Relaxed surfaces of MnPdPt (I4/mmm)

Miller indices refer to the conventional cell with roughly a = 3.9 Å, c = 23.0 Å. A slab's termination, or an adsorbate's site, needn't be the most stable one. Unless it was free, the lattice is the bulk crystal's, which may come from another functional.

A (116) slab (20 Mn, 20 Pd and 20 Pt atoms, net moment 48.3 μB), relaxed in r2SCAN:
60
Lattice="5.5674 0 0 0 14.2205 0 0 0 23.3747" pbc="T T F"
Mn 0 0.001 7.097
Mn 2.784 0.013 7.127
Pt 1.368 2.299 7.211
Pt 4.199 2.299 7.211
Pd 0 4.685 7.168
Mn 2.784 4.673 7.23
Pd 1.384 7.09 7.199
Pd 4.184 7.09 7.199
Pd 0 9.494 7.195
Pt 1.391 11.938 7.24
Pt 4.176 11.938 7.24
Mn 2.784 9.537 7.27
Pt 1.394 0.627 9.392
Pt 4.173 0.627 9.392
Mn 0 3.06 9.413
Pd 1.388 5.45 9.443
Pd 4.18 5.45 9.443
Mn 0 7.845 9.426
Pd 2.784 7.825 9.422
Mn 2.784 12.546 9.404
Mn 0 12.557 9.418
Pd 2.784 3.066 9.459
Pt 1.383 10.234 9.506
Pt 4.185 10.234 9.506
Pt 1.394 13.272 11.634
Pt 4.174 13.272 11.634
Mn 2.784 1.444 11.685
Pd 0 1.467 11.676
Pd 1.384 3.841 11.687
Pd 4.184 3.841 11.687
Pd 0 6.215 11.698
Mn 2.784 6.238 11.69
Pt 1.394 8.63 11.741
Pt 4.174 8.63 11.741
Mn 0 10.951 11.687
Mn 2.784 10.951 11.687
Pd 1.388 2.232 13.932
Pd 4.18 2.232 13.932
Pd 2.784 4.616 13.916
Pt 1.383 11.668 13.869
Pt 4.185 11.668 13.869
Mn 0 14.057 13.949
Mn 0 4.621 13.962
Pt 1.394 7.054 13.982
Pt 4.173 7.054 13.982
Mn 0 9.345 13.957
Mn 2.784 9.356 13.971
Pd 2.784 14.077 13.952
Mn 2.784 3.009 16.145
Pt 1.391 9.963 16.134
Pt 4.176 9.963 16.134
Mn 2.784 12.365 16.105
Pd 1.384 0.592 16.176
Pd 4.184 0.592 16.176
Pd 0 2.997 16.207
Pt 1.368 5.382 16.163
Pt 4.199 5.382 16.163
Mn 2.784 7.669 16.247
Pd 0 12.408 16.18
Mn 0 7.68 16.278

A (001) slab (4 Mn, 4 Pd and 4 Pt atoms, net moment 9.8 μB), relaxed in r2SCAN with the first 4 atoms held:
12
Lattice="3.9368 0 0 0 3.9368 0 0 0 23.8704" pbc="T T F"
Pt 1.968 0 11.047
Pt 0 1.968 11.047
Mn 0 0 12.895
Mn 1.968 1.968 12.895
Pd 1.968 0 7.203
Pd 0 1.968 7.203
Mn 0 0 9.068
Pd 1.968 1.968 9.081
Pt 1.968 0 14.748
Pt 0 1.968 14.748
Mn 0 0 16.611
Pd 1.968 1.968 16.74

A (118) slab (24 Mn, 24 Pd and 24 Pt atoms, net moment 58.4 μB), relaxed in r2SCAN with the first 28 atoms held:
72
Lattice="5.5674 0 0 2.7837 16.0145 0 0 0 25.95" pbc="T T F"
Mn 2.784 7.127 10.777
Pd 5.567 7.158 10.807
Pd 4.176 9.506 11.141
Pd 6.959 9.506 11.141
Mn 2.784 11.884 11.506
Pd 5.567 11.853 11.476
Pt 4.176 14.249 11.857
Pt 6.959 14.249 11.857
Mn 2.784 0.53 12.142
Mn 5.567 0.53 12.142
Pt 1.392 2.827 12.427
Pt 4.176 2.827 12.427
Pd 2.784 5.223 12.808
Mn 5.567 5.192 12.778
Pd 1.392 7.57 13.142
Pd 4.176 7.57 13.142
Pd 2.784 9.917 13.476
Mn 5.567 9.948 13.506
Pt 4.176 12.313 13.858
Pt 6.959 12.313 13.858
Mn 2.784 14.61 14.143
Mn 5.567 14.61 14.143
Pt 1.392 0.891 14.427
Pt 4.176 0.891 14.427
Mn 2.784 3.256 14.779
Pd 5.567 3.287 14.809
Pd 1.392 5.635 15.143
Pd 4.176 5.635 15.143
Pd 4.186 13.493 7.263
Pd 6.949 13.493 7.263
Pd 5.567 15.817 7.507
Mn 2.784 15.797 7.59
Pt 1.391 2.176 7.881
Pt 4.177 2.176 7.881
Mn 2.784 4.443 8.053
Mn 5.567 4.449 8.088
Pt 1.414 6.688 8.487
Pt 4.153 6.688 8.487
Pd 2.784 9.034 8.79
Mn 5.567 9.037 8.825
Pd 4.175 11.394 9.099
Pd 6.96 11.394 9.099
Pd 2.784 13.754 9.519
Mn 5.567 13.8 9.507
Pt 1.401 0.15 9.884
Pt 4.167 0.15 9.884
Mn 2.784 2.46 10.128
Mn 5.567 2.451 10.113
Pt 1.39 4.728 10.423
Pt 4.177 4.728 10.423
Mn 2.784 8.005 15.495
Pd 5.567 8.002 15.454
Pt 4.177 10.409 15.863
Pt 6.958 10.409 15.863
Mn 2.784 12.678 16.144
Mn 5.567 12.694 16.168
Pt 4.164 15.011 16.4
Pt 6.971 15.011 16.4
Mn 5.567 1.343 16.819
Pd 2.784 1.352 16.93
Pd 1.404 3.711 17.12
Pd 4.163 3.711 17.12
Mn 5.567 6.09 17.448
Pd 2.784 6.075 17.498
Pt 4.154 8.421 17.782
Pt 6.98 8.421 17.782
Mn 2.784 10.65 18.224
Mn 5.567 10.666 18.196
Pt 4.164 12.919 18.391
Pt 6.971 12.919 18.391
Mn 5.567 15.217 18.635
Pd 2.784 15.347 18.729

A (114) slab (20 Mn, 20 Pd and 20 Pt atoms, net moment 48.3 μB), relaxed in r2SCAN with the first 24 atoms held:
60
Lattice="5.5674 0 0 2.7837 12.7858 0 0 0 26.4114" pbc="T T F"
Mn 2.784 7.937 10.899
Mn 5.567 7.937 10.899
Pt 1.392 5.667 11.347
Pt 4.176 5.667 11.347
Pd 2.784 3.272 11.735
Mn 5.567 3.311 11.754
Pd 1.392 0.938 12.152
Pd 4.176 0.938 12.152
Mn 2.784 11.351 12.55
Pd 5.567 11.39 12.569
Pt 4.176 8.995 12.957
Pt 6.959 8.995 12.957
Mn 2.784 6.725 13.405
Mn 5.567 6.725 13.405
Pt 1.392 4.455 13.853
Pt 4.176 4.455 13.853
Pd 5.567 2.06 14.241
Mn 2.784 2.099 14.259
Pd 4.176 12.512 14.658
Pd 6.959 12.512 14.658
Mn 5.567 10.139 15.056
Pd 2.784 10.178 15.075
Pt 4.176 7.783 15.463
Pt 6.959 7.783 15.463
Pd 1.398 3.264 7.242
Pd 4.17 3.264 7.242
Pd 2.784 0.951 7.594
Mn 5.567 0.974 7.642
Pt 4.198 11.426 8.025
Pt 6.937 11.426 8.025
Mn 2.784 9.173 8.344
Mn 5.567 9.157 8.305
Pt 4.174 6.965 8.845
Pt 6.961 6.965 8.845
Mn 2.784 4.571 9.199
Pd 5.567 4.571 9.172
Pd 1.388 2.174 9.688
Pd 4.179 2.174 9.688
Pd 2.784 12.592 10.095
Mn 5.567 12.59 10.058
Pt 4.177 10.18 10.464
Pt 6.958 10.18 10.464
Mn 2.784 5.534 15.94
Mn 5.567 5.528 15.924
Pt 1.393 3.281 16.341
Pt 4.175 3.281 16.341
Pd 2.784 0.841 16.712
Mn 5.567 0.869 16.748
Pd 4.179 11.222 17.209
Pd 6.956 11.222 17.209
Mn 2.784 8.88 17.558
Pd 5.567 8.915 17.597
Pt 4.174 6.519 17.973
Pt 6.96 6.519 17.973
Mn 2.784 4.3 18.481
Mn 5.567 4.328 18.499
Pt 1.37 2.069 18.784
Pt 4.197 2.069 18.784
Pd 2.784 12.53 19.131
Mn 5.567 12.556 19.098
